Relaxed structures: F-43m YNiSb(110) on Fm-3m KBr(110)

1 cell of YNiSb(110) on 1 of KBr(110), with [1-10] along [1-10]; the film is strained by +3.7% and +3.7% in the plane and −2.2% along its normal. The learned potential PET-MAD placed the film on the substrate, for up to three pairs of terminations. DFT then relaxed up to 6 Å on each side of the interface, with the rest of the substrate held and the rest of the film rigid, and the same atoms of each slab alone.

The interface (8 Br, 8 K, 10 Ni, 10 Sb and 10 Y atoms), relaxed in r2SCAN+rVV10:
46
Lattice="4.6282 0 0 0 6.5452 0 0 0 51.84" pbc="T T F"
K 2.308 3.267 6.829
Br 2.326 6.542 6.766
K 0.005 0 9.001
Br 4.626 3.275 9.037
Br 2.314 0 11.363
K 2.314 3.273 11.363
K 0 0 13.677
Br 0 3.273 13.677
Br 2.314 0 15.991
K 2.314 3.273 15.991
K 0 0 18.305
Br 0 3.273 18.305
Br 2.314 0.001 20.548
K 2.313 3.276 20.677
K 4.627 0.012 22.851
Br 4.628 3.255 23.2
Y 2.313 3.042 25.384
Sb 2.313 6.267 25.382
Ni 4.627 4.683 25.591
Ni 2.313 1.447 27.541
Sb 4.627 3.016 27.548
Y 4.627 6.333 27.571
Y 2.313 3.065 29.739
Ni 4.627 4.631 29.748
Sb 2.313 6.312 29.746
Ni 2.313 1.373 31.916
Sb 4.627 3.026 31.916
Y 4.626 6.324 31.917
Y 2.312 3.051 34.099
Ni 4.627 4.645 34.099
Sb 2.313 6.299 34.099
Ni 2.313 1.373 36.282
Sb 4.627 3.026 36.281
Y 4.626 6.324 36.282
Y 2.312 3.051 38.465
Ni 4.627 4.645 38.465
Sb 2.313 6.299 38.464
Ni 2.313 1.373 40.647
Sb 4.627 3.026 40.647
Y 4.626 6.324 40.648
Y 2.315 3.067 42.828
Ni 0 4.671 42.842
Sb 2.31 6.29 42.848
Ni 2.314 1.445 44.823
Y 4.626 6.312 44.992
Sb 0 2.958 45.067

The slab of Fm-3m KBr(110) alone (8 Br and 8 K atoms), relaxed in r2SCAN+rVV10:
16
Lattice="4.6282 0 0 0 6.5452 0 0 0 30.24" pbc="T T F"
K 2.308 3.267 7.116
Br 2.326 6.542 7.053
K 0.005 0 9.288
Br 4.626 3.275 9.324
Br 2.314 0 11.65
K 2.314 3.273 11.65
K 0 0 13.964
Br 0 3.273 13.964
Br 2.314 0 16.278
K 2.314 3.273 16.278
K 0 0 18.592
Br 0 3.273 18.592
Br 2.315 0.005 20.914
K 2.311 3.277 20.956
K 0.001 0.002 23.128
Br 4.623 3.276 23.187

The strained slab of F-43m YNiSb(110) alone (10 Ni, 10 Sb and 10 Y atoms), relaxed in r2SCAN+rVV10:
30
Lattice="4.6282 0 0 0 6.5452 0 0 0 33.6" pbc="T T F"
Sb 2.313 6.235 6.948
Y 2.313 3.046 7.03
Ni 0 4.674 7.223
Ni 2.313 1.455 9.164
Sb 4.627 3.012 9.152
Y 4.627 6.35 9.163
Y 2.313 3.072 11.341
Sb 2.313 6.311 11.346
Ni 4.627 4.635 11.355
Ni 2.314 1.376 13.518
Sb 4.627 3.03 13.517
Y 4.627 6.328 13.518
Y 2.313 3.055 15.701
Ni 4.628 4.649 15.7
Sb 2.313 6.303 15.7
Ni 2.314 1.376 17.883
Sb 4.627 3.03 17.883
Y 4.627 6.328 17.884
Y 2.313 3.055 20.066
Ni 4.628 4.649 20.066
Sb 2.313 6.303 20.065
Ni 2.314 1.376 22.249
Sb 4.627 3.03 22.248
Y 4.627 6.328 22.249
Y 2.315 3.071 24.43
Ni 0 4.675 24.444
Sb 2.311 6.294 24.45
Ni 2.314 1.449 26.424
Y 4.626 6.316 26.594
Sb 0.001 2.962 26.668
